Relaxed structures: P21/m HfS3(001) on Fd-3m Ca2Nb2O7(110)

4 cells of HfS3(001) on 1 of Ca2Nb2O7(110), with [010] along [1-10]; the film is strained by +2.5% and +2.2% in the plane and −1.2% along its normal. The learned potential PET-MAD placed the film on the substrate, for up to three pairs of terminations. DFT then relaxed up to 6 Å on each side of the interface, with the rest of the substrate held and the rest of the film rigid, and the same atoms of each slab alone.

The interface (20 Ca, 24 Hf, 20 Nb, 70 O and 72 S atoms), relaxed in r2SCAN+rVV10:
206
Lattice="7.3645 0 0 0 10.415 0 0 0 60.48" pbc="T T F"
O 1.492 2.868 7.819
O 5.863 2.868 7.827
Nb 7.36 3.786 8.319
Ca 3.673 4.006 8.375
O 1.39 5.416 8.588
O 5.986 5.421 8.587
O 3.684 6.147 9.776
Ca 1.875 1.319 10.027
Ca 5.483 1.318 10.03
O 3.678 2.783 10.097
O 0.001 3.284 10.129
Nb 1.745 6.417 10.143
Nb 5.614 6.416 10.144
O 0 7.291 10.051
O 3.681 10.117 10.087
O 7.363 0.307 10.297
O 2.253 7.931 11.299
O 5.115 7.932 11.302
O 1.471 5.232 11.536
O 5.891 5.231 11.536
Nb 3.682 9.238 11.681
Ca 0.001 9.172 11.838
Nb 0 3.808 12.019
Ca 3.682 3.805 12.061
O 1.462 2.675 12.331
O 5.9 2.676 12.329
O 2.259 0.065 12.356
O 5.102 0.066 12.359
O 0 0.596 13.763
Nb 1.841 1.302 13.763
Nb 5.523 1.302 13.763
O 3.682 2.008 13.763
O 0 4.612 13.763
O 3.682 5.207 13.763
Ca 1.841 6.509 13.763
Ca 5.523 6.509 13.763
O 0 7.811 13.763
O 3.682 8.407 13.763
O 2.262 0 15.183
O 5.102 0 15.183
O 1.42 2.604 15.183
O 5.945 2.604 15.183
Nb 0 3.906 15.604
Ca 3.682 3.906 15.604
Ca 0 9.113 15.604
Nb 3.682 9.113 15.604
O 1.42 5.207 16.026
O 5.945 5.207 16.026
O 2.262 7.811 16.026
O 5.102 7.811 16.026
O 0 0 17.445
Ca 1.841 1.302 17.445
Ca 5.523 1.302 17.445
O 3.682 2.604 17.445
O 0 3.2 17.445
O 3.682 5.803 17.445
Nb 1.841 6.509 17.445
Nb 5.523 6.509 17.445
O 0 7.215 17.445
O 3.682 9.819 17.445
O 1.42 5.207 18.865
O 5.945 5.207 18.865
O 2.262 7.811 18.865
O 5.102 7.811 18.865
Nb 0 3.906 19.287
Ca 3.682 3.906 19.287
Ca 0 9.113 19.287
Nb 3.682 9.113 19.287
O 2.262 0 19.708
O 5.102 0 19.708
O 1.42 2.604 19.708
O 5.945 2.604 19.708
O 0.013 0.637 21.115
Nb 5.553 1.222 21.1
Nb 1.915 1.253 21.1
O 3.692 2.054 21.097
O 0.002 4.709 21.13
O 3.684 5.287 21.077
Ca 1.896 6.669 21.092
Ca 5.471 6.67 21.093
O 3.684 8.488 21.127
O 0.001 7.883 21.171
O 5.098 0.074 22.549
O 1.448 2.674 22.514
O 5.927 2.672 22.514
O 2.266 0.072 22.552
Nb 0.005 3.822 22.824
Ca 3.694 3.844 22.752
Ca 0.011 9.175 23.113
Nb 3.686 9.255 23.29
O 1.513 5.246 23.355
O 5.859 5.247 23.355
O 2.251 7.953 23.583
O 5.122 7.956 23.585
O 0.006 0.326 24.618
O 3.689 2.833 24.716
O 0.002 3.343 24.724
Nb 1.758 6.417 24.747
Nb 5.616 6.417 24.748
Ca 1.855 1.402 24.824
Ca 5.522 1.402 24.811
O 0.005 7.28 24.848
O 3.686 10.145 24.858
O 3.688 6.224 25.147
O 1.41 5.387 26.286
O 5.969 5.386 26.284
Ca 3.687 4.029 26.45
Nb 0.008 3.761 26.566
O 1.506 2.79 26.962
O 5.88 2.791 26.974
S 3.727 1.459 29.328
S 0.045 4.629 29.292
S 0.05 6.703 29.348
S 3.731 6.663 29.301
S 0.049 9.824 29.268
S 3.732 9.796 29.301
S 0.048 1.479 29.4
S 3.73 4.579 29.369
Hf 1.886 0.412 30.841
Hf 5.576 0.413 30.841
Hf 1.89 5.649 30.862
Hf 5.572 5.65 30.863
S 1.889 3.035 31.739
S 5.574 3.035 31.739
S 1.892 8.229 31.736
S 5.572 8.23 31.735
S 0.049 0.411 32.684
S 3.732 0.423 32.679
S 0.049 5.626 32.679
S 3.731 5.638 32.68
Hf 0.05 3.026 33.566
Hf 3.732 3.026 33.566
Hf 0.05 8.234 33.566
Hf 3.732 8.234 33.566
S 1.896 1.992 35.095
S 5.578 1.992 35.095
S 1.885 4.069 35.089
S 5.567 4.069 35.089
S 1.896 7.2 35.095
S 5.578 7.2 35.095
S 1.885 9.276 35.089
S 5.567 9.276 35.089
S 0.053 0.587 38.131
S 3.735 0.587 38.131
S 0.046 2.663 38.143
S 3.728 2.663 38.143
S 0.053 5.794 38.131
S 3.735 5.794 38.131
S 0.046 7.871 38.143
S 3.728 7.871 38.143
Hf 1.891 1.623 39.664
Hf 5.573 1.623 39.664
Hf 1.891 6.83 39.664
Hf 5.573 6.83 39.664
S 1.891 4.228 40.55
S 5.573 4.228 40.55
S 1.891 9.435 40.55
S 5.573 9.435 40.55
S 0.05 1.626 41.491
S 3.732 1.626 41.491
S 0.05 6.834 41.491
S 3.732 6.834 41.491
Hf 0.05 4.231 42.378
Hf 3.732 4.231 42.378
Hf 0.05 9.438 42.378
Hf 3.732 9.438 42.378
S 1.885 0.066 43.901
S 5.567 0.066 43.901
S 1.896 3.196 43.907
S 5.578 3.196 43.907
S 1.885 5.273 43.901
S 5.567 5.273 43.901
S 1.896 8.404 43.907
S 5.578 8.404 43.907
S 0.053 1.791 46.943
S 3.735 1.791 46.943
S 0.053 6.999 46.943
S 3.735 6.999 46.943
S 0.046 3.868 46.954
S 3.728 3.868 46.954
S 0.046 9.075 46.954
S 3.728 9.075 46.954
Hf 1.891 2.827 48.475
Hf 5.573 2.827 48.475
Hf 1.891 8.035 48.475
Hf 5.573 8.035 48.475
S 1.889 0.224 49.354
S 5.572 0.224 49.354
S 1.889 5.431 49.354
S 5.572 5.431 49.354
S 0.048 2.83 50.294
S 3.73 2.83 50.294
S 0.048 8.038 50.294
S 3.73 8.038 50.294
Hf 0.048 0.228 51.175
Hf 3.731 0.228 51.175
Hf 0.048 5.436 51.175
Hf 3.731 5.436 51.175
S 1.885 1.267 52.697
S 5.567 1.267 52.697
S 1.894 4.399 52.706
S 5.576 4.399 52.706
S 1.885 6.474 52.697
S 5.567 6.474 52.697
S 1.894 9.606 52.706
S 5.576 9.606 52.706

The strained slab of P21/m HfS3(001) alone (24 Hf and 72 S atoms), relaxed in r2SCAN+rVV10:
96
Lattice="7.3645 0 0 0 10.415 0 0 0 38.4" pbc="T T F"
S 0.069 1.445 7.504
S 3.751 1.445 7.504
S 0.071 4.571 7.501
S 3.754 4.571 7.501
S 0.069 6.652 7.504
S 3.751 6.652 7.504
S 0.071 9.779 7.501
S 3.754 9.779 7.501
Hf 1.911 0.403 9.033
Hf 5.594 0.403 9.033
Hf 1.911 5.611 9.033
Hf 5.594 5.611 9.033
S 1.912 3.006 9.919
S 5.594 3.006 9.919
S 1.912 8.214 9.919
S 5.594 8.214 9.919
S 0.07 0.402 10.861
S 3.753 0.402 10.861
S 0.07 5.61 10.861
S 3.753 5.61 10.861
Hf 0.071 3.006 11.747
Hf 3.754 3.006 11.747
Hf 0.071 8.213 11.747
Hf 3.754 8.213 11.747
S 1.918 1.971 13.276
S 5.6 1.971 13.276
S 1.907 4.048 13.27
S 5.589 4.048 13.27
S 1.918 7.179 13.276
S 5.6 7.179 13.276
S 1.907 9.255 13.27
S 5.589 9.255 13.27
S 0.075 0.566 16.312
S 3.757 0.566 16.312
S 0.068 2.643 16.323
S 3.75 2.643 16.323
S 0.075 5.774 16.312
S 3.757 5.774 16.312
S 0.068 7.85 16.323
S 3.75 7.85 16.323
Hf 1.912 1.602 17.845
Hf 5.595 1.602 17.845
Hf 1.912 6.81 17.845
Hf 5.595 6.81 17.845
S 1.913 4.207 18.731
S 5.595 4.207 18.731
S 1.913 9.415 18.731
S 5.595 9.415 18.731
S 0.071 1.605 19.672
S 3.754 1.605 19.672
S 0.071 6.813 19.672
S 3.754 6.813 19.672
Hf 0.071 4.21 20.559
Hf 3.754 4.21 20.559
Hf 0.071 9.417 20.559
Hf 3.754 9.417 20.559
S 1.907 0.045 22.082
S 5.589 0.045 22.082
S 1.918 3.176 22.088
S 5.6 3.176 22.088
S 1.907 5.252 22.082
S 5.589 5.252 22.082
S 1.918 8.383 22.088
S 5.6 8.383 22.088
S 0.075 1.771 25.124
S 3.757 1.771 25.124
S 0.068 3.847 25.135
S 3.75 3.847 25.135
S 0.075 6.978 25.124
S 3.757 6.978 25.124
S 0.068 9.054 25.135
S 3.75 9.054 25.135
Hf 1.912 2.807 26.656
Hf 5.595 2.807 26.656
Hf 1.912 8.014 26.656
Hf 5.595 8.014 26.656
S 1.911 0.203 27.535
S 5.593 0.203 27.535
S 1.911 5.41 27.535
S 5.593 5.41 27.535
S 0.07 2.809 28.475
S 3.752 2.809 28.475
S 0.07 8.017 28.475
S 3.752 8.017 28.475
Hf 0.07 0.207 29.356
Hf 3.752 0.207 29.356
Hf 0.07 5.415 29.356
Hf 3.752 5.415 29.356
S 1.907 1.246 30.878
S 5.589 1.246 30.878
S 1.916 4.378 30.887
S 5.598 4.378 30.887
S 1.907 6.453 30.878
S 5.589 6.453 30.878
S 1.916 9.585 30.887
S 5.598 9.585 30.887
